Relaxed point defects in Tb5ZrN6 (C2/m)

Each is one defect in a periodic cell, named by the atoms that it adds and removes. Nearby atoms may have rearranged, and its site needn't be the most stable one. Unless it was free, the lattice is the bulk crystal's, which may come from another functional.

O in place of one N atom (N29OTb25Zr5), relaxed in r2SCAN:
60
Lattice="-7.9293 0 5.6055 6.9437 5.1508 5.6009 -13.8874 0 -11.2017" pbc="T T T"
N -19.741 0.003 -7.043
N -13.804 0.009 -7.039
N -10.959 1.653 -7.048
Tb -12.877 1.68 -5.572
Tb -9.914 3.444 -5.6
N -17.941 0 -4.151
N -11.989 0.005 -4.168
N -14.834 1.654 -4.16
N -11.86 3.508 -4.156
N -8.865 1.615 -4.123
N -5.907 3.516 -4.146
Zr -7.98 0.081 -2.868
Tb -16.854 1.714 -2.794
Tb -10.924 1.722 -2.79
Tb -4.96 1.716 -2.8
Tb -13.885 3.435 -2.796
Tb -7.929 3.45 -2.794
Zr -10.911 5.146 -2.788
Zr -4.955 5.148 -2.805
N -6.993 1.62 -1.462
N -9.964 3.516 -1.455
N -4.011 3.511 -1.45
N -15.777 0.001 -1.442
N -12.932 1.637 -1.447
N -15.907 3.512 -1.444
Tb -11.901 0.002 0.003
Tb -5.934 0.008 0.021
Tb -14.863 1.721 -0.011
Tb -8.925 1.707 -0.001
Tb -2.975 1.71 -0.002
Tb -11.897 3.441 0.007
Tb -5.95 3.436 0.003
Tb -0.001 3.442 0.003
Tb -8.927 5.15 0.007
Tb -2.979 5.144 -0.016
N -4.925 1.629 1.436
N -2.055 0.014 1.455
N -10.861 1.635 1.457
N 1.031 1.653 1.465
N -7.886 3.511 1.457
N -1.93 3.523 1.469
N 0.893 5.148 1.457
Zr -9.907 0.008 2.811
Tb -6.94 1.718 2.804
Tb -0.999 1.7 2.793
Tb -9.915 3.43 2.802
Tb -3.964 3.436 2.798
Tb 2.011 3.429 2.793
Zr -6.945 5.139 2.813
N -8.971 1.632 4.147
N -5.993 3.514 4.147
N -3.004 1.652 4.153
O -0.015 3.464 4.184
N -2.87 5.146 4.151
N 3.049 5.142 4.166
Tb -7.925 0.002 5.604
Tb -4.957 1.71 5.602
Tb -2 3.435 5.622
N -1.068 5.142 7.032
N -3.923 3.504 7.051
